Relaxed structures: P312 SrGeTeO6(11-22) on Pnma GeSe(100)

1 cell of SrGeTeO6(11-22) on 4 of GeSe(100), with [11-2-3] along [010]; the film is strained by +4.2% and +2.3% in the plane and −2.0% along its normal. The learned potential PET-MAD placed the film on the substrate, for up to three pairs of terminations. DFT then relaxed up to 6 Å on each side of the interface, with the rest of the substrate held and the rest of the film rigid, and the same atoms of each slab alone.

The interface (50 Ge, 60 O, 40 Se, 10 Sr and 10 Te atoms), relaxed in r2SCAN+rVV10:
170
Lattice="7.5709 0 0 0 9.1422 0 0 0 60.48" pbc="T T F"
Ge 2.833 2.819 7.816
Ge 6.619 2.819 7.816
Ge 2.833 7.391 7.816
Ge 6.619 7.391 7.816
Se 0.943 4.536 8.028
Se 4.729 4.536 8.028
Se 0.943 9.107 8.028
Se 4.729 9.107 8.028
Se 2.837 2.262 10.288
Se 6.622 2.262 10.288
Se 2.837 6.833 10.288
Se 6.622 6.833 10.288
Ge 0.944 0.552 10.504
Ge 4.729 0.552 10.504
Ge 0.944 5.123 10.504
Ge 4.729 5.123 10.504
Ge 2.839 4.04 13.332
Ge 6.625 4.04 13.332
Ge 2.839 8.611 13.332
Ge 6.625 8.611 13.332
Se 0.946 2.337 13.6
Se 4.732 2.337 13.6
Se 0.946 6.908 13.6
Se 4.732 6.908 13.6
Se 2.839 0.052 15.828
Se 6.625 0.052 15.828
Se 2.839 4.623 15.828
Se 6.625 4.623 15.828
Ge 0.946 1.754 16.096
Ge 4.732 1.754 16.096
Ge 0.946 6.325 16.096
Ge 4.732 6.325 16.096
Ge 2.839 2.817 18.784
Ge 6.625 2.817 18.784
Ge 2.839 7.388 18.784
Ge 6.625 7.388 18.784
Se 0.946 4.519 19.052
Se 4.732 4.519 19.052
Se 0.946 9.091 19.052
Se 4.732 9.091 19.052
Se 2.839 2.234 21.28
Se 6.625 2.234 21.28
Se 2.839 6.805 21.28
Se 6.625 6.805 21.28
Ge 0.946 0.531 21.548
Ge 4.732 0.531 21.548
Ge 0.946 5.103 21.548
Ge 4.732 5.103 21.548
Ge 2.839 4.04 24.236
Ge 6.625 4.04 24.236
Ge 2.839 8.611 24.236
Ge 6.625 8.611 24.236
Se 0.946 2.337 24.504
Se 4.732 2.337 24.504
Se 0.946 6.908 24.504
Se 4.732 6.908 24.504
Se 2.839 0.052 26.732
Se 6.625 0.052 26.732
Se 2.839 4.623 26.732
Se 6.625 4.623 26.732
Ge 0.946 1.754 27
Ge 4.732 1.754 27
Ge 0.946 6.325 27
Ge 4.732 6.325 27
Ge 6.55 3.075 29.631
Ge 6.501 7.536 29.59
Se 4.744 0.117 29.929
Ge 2.923 2.922 29.867
Ge 2.966 7.53 29.917
Se 4.676 4.646 30.026
Se 1.014 4.678 29.995
Se 0.942 0.033 30.159
Se 6.564 6.892 32.046
Se 6.615 2.626 32.239
Ge 0.902 1.106 32.31
Ge 0.936 5.269 32.43
Se 2.832 7.033 32.465
Se 2.879 2.397 32.566
Ge 5.097 0.713 32.938
Ge 4.795 5.498 33.287
O 0.382 0.121 33.701
O 5.608 0.998 34.787
O 5.266 6.381 34.949
Te 7.34 6.665 35.161
Ge 7.324 0.743 35.31
Sr 3.518 8.289 35.344
O 1.643 0.967 35.691
O 1.721 6.596 35.763
O 2.009 3.808 35.919
O 7.061 8.304 36.213
O 7.239 2.102 36.596
O 7.261 5.436 36.633
Sr 5.26 3.809 36.996
Te 1.589 2.317 37.053
Ge 1.607 5.281 37.052
O 3.463 2.019 37.479
O 3.449 5.524 37.5
O 3.684 8.364 37.74
O 1.191 3.808 38.238
O 1.446 0.995 38.497
O 1.425 6.579 38.511
Ge 3.304 0.731 38.884
Te 3.3 6.841 38.905
Sr 7.108 8.364 38.851
O 5.163 0.95 39.264
O 5.187 6.624 39.316
O 5.414 3.788 39.508
O 2.92 8.384 40.043
O 3.183 2.027 40.305
O 3.204 5.486 40.295
Te 5.062 2.27 40.696
Sr 1.276 3.8 40.695
Ge 5.061 5.289 40.696
O 6.939 2.029 41.084
O 6.918 5.482 41.099
O 7.2 8.384 41.348
O 4.693 3.813 41.853
O 4.978 0.915 42.105
O 4.957 6.598 42.115
Ge 6.835 0.718 42.506
Te 6.835 6.841 42.505
Sr 3.05 8.371 42.505
O 1.12 0.911 42.909
O 1.142 6.601 42.894
O 1.403 3.813 43.158
O 6.466 8.384 43.663
O 6.73 2.027 43.925
O 6.751 5.486 43.915
Te 1.038 2.27 44.315
Sr 4.823 3.8 44.315
Ge 1.038 5.289 44.316
O 2.915 2.029 44.704
O 2.894 5.482 44.719
O 3.176 8.384 44.968
O 0.669 3.813 45.473
O 0.954 0.915 45.725
O 0.933 6.598 45.735
Ge 2.811 0.718 46.126
Te 2.811 6.841 46.125
Sr 6.597 8.371 46.125
O 4.667 0.911 46.529
O 4.689 6.601 46.514
O 4.95 3.813 46.778
O 2.464 8.364 47.324
O 2.679 2.055 47.509
O 2.716 5.519 47.567
Sr 0.702 3.861 47.823
Te 4.561 2.269 47.948
Ge 4.564 5.293 47.947
O 6.396 5.554 48.33
O 6.436 2.034 48.374
O 6.582 8.394 48.562
O 4.21 3.801 49.118
O 4.432 0.982 49.414
O 4.417 6.526 49.443
Ge 6.281 0.696 49.792
Te 6.31 6.889 49.777
Sr 2.59 8.316 49.878
O 0.642 6.678 50.036
O 0.596 0.883 50.106
O 0.944 3.818 50.181
O 5.919 8.384 50.936
O 6.268 2.009 51.222
O 6.369 5.584 51.251
Te 0.588 2.373 51.385
Ge 0.661 5.265 51.377
Sr 4.028 4.113 51.508
O 2.243 5.693 51.899
O 2.271 1.945 51.972
O 0.214 3.83 52.583

The strained slab of P312 SrGeTeO6(11-22) alone (10 Ge, 60 O, 10 Sr and 10 Te atoms), relaxed in r2SCAN+rVV10:
90
Lattice="7.5709 0 0 0 9.1422 0 0 0 32" pbc="T T F"
O 0.14 8.387 6.854
O 5.665 1.094 7.535
O 5.652 6.526 7.453
Sr 3.85 8.665 7.895
Te 7.331 6.942 8.037
Ge 7.245 0.681 8.056
O 1.537 1.013 8.176
O 1.641 6.567 8.191
O 1.976 3.803 8.483
O 6.974 8.37 9.245
O 7.312 5.47 9.32
O 7.267 2.096 9.393
Sr 5.323 3.738 9.544
Te 1.592 2.316 9.64
Ge 1.623 5.261 9.625
O 3.482 1.955 9.968
O 3.473 5.556 10.001
O 3.699 8.364 10.3
O 1.324 3.813 10.851
O 1.476 6.598 11.045
O 1.512 0.986 11.084
Ge 3.34 0.718 11.462
Te 3.344 6.835 11.466
Sr 7.208 8.43 11.591
O 5.188 0.952 11.845
O 5.219 6.615 11.898
O 5.441 3.78 12.094
O 2.95 8.378 12.633
O 3.214 2.021 12.895
O 3.235 5.48 12.884
Te 5.092 2.264 13.285
Sr 1.307 3.794 13.285
Ge 5.092 5.283 13.285
O 6.97 2.023 13.674
O 6.948 5.476 13.688
O 7.231 8.379 13.938
O 4.724 3.807 14.443
O 5.008 0.909 14.694
O 4.988 6.592 14.705
Ge 6.866 0.712 15.095
Te 6.866 6.835 15.095
Sr 3.08 8.365 15.095
O 1.151 0.905 15.498
O 1.173 6.595 15.484
O 1.433 3.807 15.748
O 6.497 8.378 16.253
O 6.761 2.021 16.515
O 6.782 5.48 16.504
Te 1.068 2.264 16.905
Sr 4.854 3.794 16.905
Ge 1.068 5.283 16.905
O 2.946 2.023 17.294
O 2.924 5.476 17.308
O 3.207 8.379 17.557
O 0.7 3.807 18.063
O 0.984 0.909 18.314
O 0.964 6.592 18.325
Ge 2.842 0.712 18.715
Te 2.842 6.835 18.715
Sr 6.627 8.365 18.715
O 4.698 0.905 19.118
O 4.72 6.595 19.104
O 4.98 3.807 19.367
O 2.495 8.357 19.914
O 2.71 2.049 20.099
O 2.747 5.513 20.157
Sr 0.733 3.855 20.413
Te 4.592 2.263 20.538
Ge 4.594 5.287 20.537
O 6.427 5.548 20.919
O 6.466 2.027 20.964
O 6.612 8.388 21.152
O 4.241 3.796 21.707
O 4.462 0.976 22.004
O 4.447 6.52 22.033
Ge 6.312 0.69 22.381
Te 6.341 6.883 22.367
Sr 2.621 8.31 22.468
O 0.673 6.672 22.626
O 0.627 0.877 22.696
O 0.975 3.812 22.771
O 5.949 8.379 23.525
O 6.299 2.003 23.812
O 6.399 5.578 23.84
Te 0.618 2.367 23.974
Ge 0.692 5.259 23.967
Sr 4.058 4.107 24.098
O 2.274 5.687 24.489
O 2.302 1.939 24.562
O 0.244 3.824 25.172
